Relaxed structures: Fm-3m SrF2(110) on Pm-3m BaSnO3(100)

3 cells of SrF2(110) on 4 of BaSnO3(100), with [001] along [011]; the film is strained by +1.0% and −4.8% in the plane and +1.9% along its normal. The learned potential PET-MAD placed the film on the substrate, for up to three pairs of terminations. DFT then relaxed up to 6 Å on each side of the interface, with the rest of the substrate held and the rest of the film rigid, and the same atoms of each slab alone.

The interface (20 Ba, 54 F, 60 O, 20 Sn and 27 Sr atoms), relaxed in r2SCAN+rVV10:
181
Lattice="4.1233 4.1233 0 -8.2465 8.2465 0 0 0 51.2" pbc="T T F"
O 2.059 2.06 6.695
O -2.065 6.183 6.695
O 2.059 6.183 6.695
O -2.065 10.307 6.695
Ba -4.122 4.122 6.819
Ba 0.001 4.122 6.819
Ba -8.245 8.245 6.819
Ba -4.122 8.245 6.819
Sn 2.06 2.059 8.733
Sn -2.063 6.183 8.733
Sn 2.061 6.183 8.733
Sn -2.063 10.306 8.733
O 0 2.06 8.755
O -2.061 4.122 8.755
O 2.062 4.122 8.755
O -4.123 6.183 8.755
O 0 6.183 8.755
O -6.184 8.245 8.755
O -2.061 8.245 8.755
O -4.123 10.306 8.755
O -2.063 2.062 10.804
O 2.061 2.062 10.804
Ba -0.003 4.12 10.833
Ba 4.121 4.12 10.833
O -6.186 6.185 10.804
O -2.063 6.185 10.804
Ba -4.126 8.244 10.833
Ba -0.002 8.244 10.833
Sn -2.062 2.062 12.868
O 0 2.062 12.868
Sn 2.062 2.062 12.868
O -2.062 4.123 12.868
O 2.062 4.123 12.868
Sn -6.185 6.185 12.868
O -4.123 6.185 12.868
Sn -2.062 6.185 12.868
O 0 6.185 12.868
O -6.185 8.246 12.868
O -2.062 8.246 12.868
O -4.123 10.308 12.868
Ba 0 0 14.929
O -2.062 2.062 14.929
O 2.062 2.062 14.929
Ba -4.123 4.123 14.929
Ba 0 4.123 14.929
O -6.185 6.185 14.929
O -2.062 6.185 14.929
Ba -4.123 8.246 14.929
Sn -2.062 2.062 16.991
O 0 2.062 16.991
Sn 2.062 2.062 16.991
O -2.062 4.123 16.991
O 2.062 4.123 16.991
Sn -6.185 6.185 16.991
O -4.123 6.185 16.991
Sn -2.062 6.185 16.991
O 0 6.185 16.991
O -6.185 8.246 16.991
O -2.062 8.246 16.991
O -4.123 10.308 16.991
Ba 0 0 19.052
O -2.062 2.062 19.052
O 2.062 2.062 19.052
Ba -4.123 4.123 19.052
Ba 0 4.123 19.052
O -6.185 6.185 19.052
O -2.062 6.185 19.052
Ba -4.123 8.246 19.052
Sn 2.068 2.068 21.126
O -2.058 4.118 21.134
O 2.063 4.121 21.092
O -4.128 6.189 21.134
Sn -2.058 6.188 21.077
O 0.006 6.183 21.061
Sn 2.062 6.178 21.115
O -2.063 8.252 21.061
O -4.125 10.31 21.092
Sn -2.069 10.308 21.115
O 0.005 2.06 21.17
O -6.186 8.251 21.17
O -1.983 6.263 23.093
Ba -0.013 8.233 23.14
O 2.145 2.145 23.215
Ba 0.03 4.114 23.208
O 1.985 6.11 23.187
Ba -4.133 8.277 23.208
O -2.136 10.231 23.186
Ba 4.121 4.121 23.261
O -2.1 4.148 25.041
O -4.099 6.146 25.04
O -0.011 2.088 25.119
Sn -2.093 6.153 25.062
O -6.159 8.235 25.119
Sn -2.048 2.116 25.227
Sn -6.13 6.198 25.227
Sn 2.034 2.034 25.266
O -0.048 6.255 25.339
O -1.991 8.198 25.339
O 2.006 4.152 25.434
O -4.094 10.252 25.434
F -2.236 2.528 27.318
F -5.718 6.009 27.317
F 1.912 1.91 27.387
Sr -0.64 7.604 27.471
Sr 1.543 4.327 27.928
Sr -3.917 9.786 27.927
F -0.666 5.251 28.143
F -2.994 7.575 28.141
F -4.388 12.101 28.158
F -4.114 4.13 29.672
F 0.692 3.276 29.914
Sr -1.678 3.832 29.921
F 2.545 5.491 29.92
Sr -4.412 6.565 29.922
F -4.967 8.935 29.914
Sr -7.378 9.112 29.894
F -2.753 10.787 29.92
F -2.15 6.094 30.269
F -2.739 2.796 31.979
Sr 1.693 4.437 32.009
F -0.677 4.728 32.026
F -5.447 5.503 31.98
Sr -1.037 7.206 32.006
F -3.515 7.566 32.026
Sr -3.807 9.936 32.009
F -6.253 10.237 32.001
F -4.131 12.358 31.983
F 0.701 3.447 34.074
Sr -1.733 3.761 34.074
F 2.707 5.451 34.075
F -2.048 6.196 34.074
Sr -4.481 6.51 34.074
F -0.042 8.2 34.075
F -4.797 8.945 34.074
Sr -7.23 9.259 34.074
F -2.791 10.949 34.075
F -2.735 2.76 36.154
Sr 1.704 4.449 36.154
F -0.729 4.764 36.155
F -5.484 5.509 36.154
Sr -1.045 7.197 36.154
F -3.478 7.513 36.155
F -8.233 8.258 36.154
Sr -3.794 9.946 36.154
F -6.227 10.262 36.155
F 0.701 3.447 38.234
Sr -1.733 3.761 38.234
F 2.707 5.451 38.235
F -2.048 6.196 38.234
Sr -4.481 6.51 38.234
F -0.042 8.2 38.235
F -4.797 8.945 38.234
Sr -7.23 9.259 38.234
F -2.791 10.949 38.235
F -2.729 2.765 40.324
Sr 1.703 4.449 40.292
F -0.732 4.761 40.326
F -5.478 5.514 40.324
Sr -1.046 7.198 40.292
F -3.481 7.51 40.326
F -8.227 8.263 40.324
Sr -3.795 9.947 40.292
F -6.23 10.259 40.326
F 0.703 3.446 42.365
F 2.708 5.45 42.362
F -2.046 6.195 42.365
F -0.041 8.199 42.362
F -4.795 8.944 42.365
F -2.79 10.948 42.362
Sr -1.732 3.761 42.459
Sr -4.481 6.509 42.459
Sr -7.23 9.258 42.459
Sr 1.706 4.448 44.318
Sr -1.043 7.197 44.318
Sr -3.792 9.946 44.318
F -0.663 4.827 44.472
F 1.329 6.821 44.464
F -3.412 7.576 44.472
F -1.419 9.57 44.464
F -6.161 10.325 44.472
F -4.168 12.319 44.464

The strained slab of Fm-3m SrF2(110) alone (54 F and 27 Sr atoms), relaxed in r2SCAN+rVV10:
81
Lattice="4.1233 4.1233 0 -8.2465 8.2465 0 0 0 30.24" pbc="T T F"
F -0.661 4.83 6.802
F 1.334 6.826 6.807
F -3.407 7.581 6.804
F -1.418 9.572 6.807
F -6.157 10.33 6.802
F -4.166 12.322 6.808
Sr 1.71 4.453 6.959
Sr -1.038 7.2 6.959
Sr -3.788 9.95 6.959
Sr -1.728 3.766 8.812
Sr -4.477 6.515 8.81
Sr -7.226 9.264 8.812
F 0.705 3.451 8.91
F 2.712 5.458 8.91
F -2.043 6.2 8.909
F -0.036 8.206 8.91
F -4.792 8.949 8.91
F -2.785 10.954 8.91
F -2.727 2.769 10.953
Sr 1.707 4.454 10.983
F -0.728 4.766 10.952
F -5.476 5.518 10.953
Sr -1.042 7.203 10.984
F -3.477 7.515 10.952
F -8.224 8.267 10.952
Sr -3.79 9.951 10.984
F -6.226 10.264 10.952
F 0.704 3.452 13.04
Sr -1.729 3.766 13.04
F 2.71 5.456 13.041
F -2.044 6.201 13.04
Sr -4.478 6.515 13.04
F -0.038 8.205 13.041
F -4.793 8.95 13.04
Sr -7.227 9.264 13.04
F -2.787 10.954 13.041
F 0.017 0.016 15.12
F -2.732 2.765 15.12
Sr 1.707 4.453 15.12
F -0.726 4.769 15.121
F -5.48 5.514 15.12
Sr -1.042 7.202 15.12
F -3.475 7.518 15.121
Sr -3.791 9.951 15.12
F -6.223 10.266 15.121
F 0.704 3.452 17.201
Sr -1.729 3.766 17.2
F 2.71 5.456 17.201
F -2.044 6.201 17.201
Sr -4.478 6.515 17.2
F -0.038 8.205 17.201
F -4.793 8.95 17.201
Sr -7.227 9.264 17.2
F -2.787 10.954 17.201
F -2.726 2.77 19.29
Sr 1.707 4.454 19.258
F -0.728 4.766 19.292
F -5.475 5.519 19.29
Sr -1.042 7.203 19.258
F -3.477 7.515 19.292
F -8.224 8.268 19.29
Sr -3.791 9.952 19.258
F -6.226 10.264 19.292
F 0.706 3.451 21.331
F 2.711 5.455 21.328
F -2.043 6.2 21.331
F -0.038 8.204 21.328
F -4.791 8.949 21.331
F -2.787 10.953 21.328
Sr -1.728 3.765 21.425
Sr -4.477 6.514 21.425
Sr -7.226 9.263 21.425
Sr 1.709 4.453 23.284
Sr -1.039 7.202 23.284
Sr -3.788 9.95 23.284
F -0.66 4.832 23.438
F 1.333 6.826 23.43
F -3.408 7.58 23.438
F -1.416 9.575 23.43
F -6.157 10.329 23.438
F -4.165 12.324 23.43

The interface (20 Ba, 54 F, 60 O, 20 Sn and 27 Sr atoms), relaxed in r2SCAN+rVV10:
181
Lattice="4.1233 4.1233 0 -8.2465 8.2465 0 0 0 51.2" pbc="T T F"
O -0.001 2.059 6.746
O -2.059 4.122 6.746
O 2.064 4.122 6.746
O -4.124 6.182 6.746
O -0.001 6.182 6.746
O -6.182 8.245 6.746
O -2.059 8.245 6.746
O -4.124 10.306 6.746
Sn 2.06 2.06 6.764
Sn -2.063 6.184 6.764
Sn 2.06 6.184 6.764
Sn -2.063 10.307 6.764
Ba -0.002 4.12 8.737
Ba -4.125 8.243 8.737
Ba -0.002 8.243 8.737
Ba -4.125 12.366 8.737
O 2.062 2.061 8.79
O -2.062 6.184 8.79
O 2.062 6.184 8.79
O -2.062 10.307 8.79
O 0.001 2.061 10.846
O -2.059 4.122 10.847
O 2.064 4.122 10.847
O -4.122 6.184 10.846
O 0.001 6.184 10.846
O -6.183 8.245 10.847
O -2.059 8.245 10.847
O -4.123 10.308 10.846
Sn -2.061 6.183 10.852
Sn 2.062 6.183 10.852
Sn -6.184 10.306 10.852
Sn -2.061 10.306 10.852
Ba 0 0 12.907
O -2.062 2.062 12.907
O 2.062 2.062 12.907
Ba -4.123 4.123 12.907
Ba 0 4.123 12.907
O -6.185 6.185 12.907
O -2.062 6.185 12.907
Ba -4.123 8.246 12.907
Sn -2.062 2.062 14.969
O 0 2.062 14.969
Sn 2.062 2.062 14.969
O -2.062 4.123 14.969
O 2.062 4.123 14.969
Sn -6.185 6.185 14.969
O -4.123 6.185 14.969
Sn -2.062 6.185 14.969
O 0 6.185 14.969
O -6.185 8.246 14.969
O -2.062 8.246 14.969
O -4.123 10.308 14.969
Ba 0 0 17.03
O -2.062 2.062 17.03
O 2.062 2.062 17.03
Ba -4.123 4.123 17.03
Ba 0 4.123 17.03
O -6.185 6.185 17.03
O -2.062 6.185 17.03
Ba -4.123 8.246 17.03
Sn -2.062 2.062 19.092
O 0 2.062 19.092
Sn 2.062 2.062 19.092
O -2.062 4.123 19.092
O 2.062 4.123 19.092
Sn -6.185 6.185 19.092
O -4.123 6.185 19.092
Sn -2.062 6.185 19.092
O 0 6.185 19.092
O -6.185 8.246 19.092
O -2.062 8.246 19.092
O -4.123 10.308 19.092
Ba 0.009 0.008 21.143
Ba -4.122 4.126 21.108
Ba 0.002 4.112 21.131
O -2.092 6.154 21.123
Ba -4.135 8.249 21.131
O -1.997 2.05 21.151
O 2.041 2.041 21.186
O -6.197 6.25 21.151
O -0.001 6.164 23.064
O -2.075 8.245 23.061
O -2.062 4.109 23.163
O 2.09 4.138 23.208
O -4.138 6.19 23.164
Sn -2.053 6.195 23.17
Sn 2.031 6.177 23.231
O -4.109 10.326 23.207
Sn -2.071 10.278 23.233
O 0.008 2.069 23.332
Sn 2.1 2.1 23.283
O -6.188 8.255 23.335
Ba -4.092 4.154 25.025
Ba -0.085 4.096 25.149
Ba -4.154 8.163 25.148
Ba 0.106 0.121 25.174
O -2.01 6.237 25.168
O 1.857 6.198 25.292
O -2.046 10.096 25.294
O 2.19 2.191 25.353
F 0.669 3.716 27.739
F -3.752 4.483 27.677
F -4.522 8.904 27.739
F -1.032 1.264 27.854
Sr 0.78 6.157 27.881
F -6.97 7.199 27.863
Sr -2.08 9.012 27.88
Sr -5.266 11.214 27.874
F -1.562 6.67 28.034
Sr -2.75 5.485 29.804
Sr -0.173 2.546 29.886
F -2.523 3.021 29.881
F -0.319 5.037 29.903
F -5.214 5.71 29.88
F -3.199 7.914 29.902
Sr -5.69 8.06 29.886
F -6.035 10.445 29.932
F -8.139 8.345 29.999
F -3.854 4.38 31.945
F -1.152 1.608 31.98
F 0.859 3.593 31.97
Sr 0.562 6.059 31.976
F -1.86 6.375 31.956
F -6.627 7.082 31.98
Sr -2.176 8.796 31.975
F -4.642 9.094 31.97
Sr -4.955 11.526 32.006
Sr -0.13 2.607 34.045
F -2.563 2.922 34.046
F -0.445 5.042 34.046
Sr -2.879 5.356 34.045
F -5.311 5.671 34.046
F -3.194 7.791 34.046
Sr -5.628 8.105 34.045
F -8.06 8.42 34.046
F -5.943 10.54 34.046
F -1.132 1.606 36.126
F 0.873 3.61 36.126
F -3.881 4.355 36.126
Sr 0.557 6.043 36.126
F -1.875 6.359 36.126
F -6.63 7.104 36.126
Sr -2.192 8.792 36.126
F -4.624 9.107 36.126
Sr -4.94 11.541 36.126
Sr -0.13 2.607 38.206
F -2.563 2.922 38.206
F -0.445 5.042 38.206
Sr -2.879 5.356 38.206
F -5.311 5.671 38.206
F -3.194 7.791 38.206
Sr -5.628 8.105 38.206
F -8.06 8.42 38.206
F -5.943 10.54 38.206
F -1.127 1.611 40.296
F 0.871 3.607 40.297
F -3.876 4.36 40.296
Sr 0.557 6.044 40.263
F -1.878 6.356 40.297
F -6.624 7.109 40.296
Sr -2.192 8.793 40.263
F -4.627 9.104 40.297
Sr -4.941 11.542 40.263
F -2.562 2.921 42.333
F -0.443 5.041 42.336
F -5.311 5.67 42.333
F -3.192 7.79 42.336
F -8.059 8.419 42.333
F -5.941 10.539 42.336
Sr -0.129 2.606 42.43
Sr -2.878 5.355 42.43
Sr -5.627 8.104 42.43
Sr 0.56 6.043 44.29
Sr -2.189 8.791 44.29
Sr -4.938 11.54 44.29
F -1.191 1.544 44.436
F 0.94 3.672 44.443
F -3.94 4.293 44.436
F -1.809 6.421 44.443
F -6.689 7.041 44.436
F -4.558 9.17 44.443
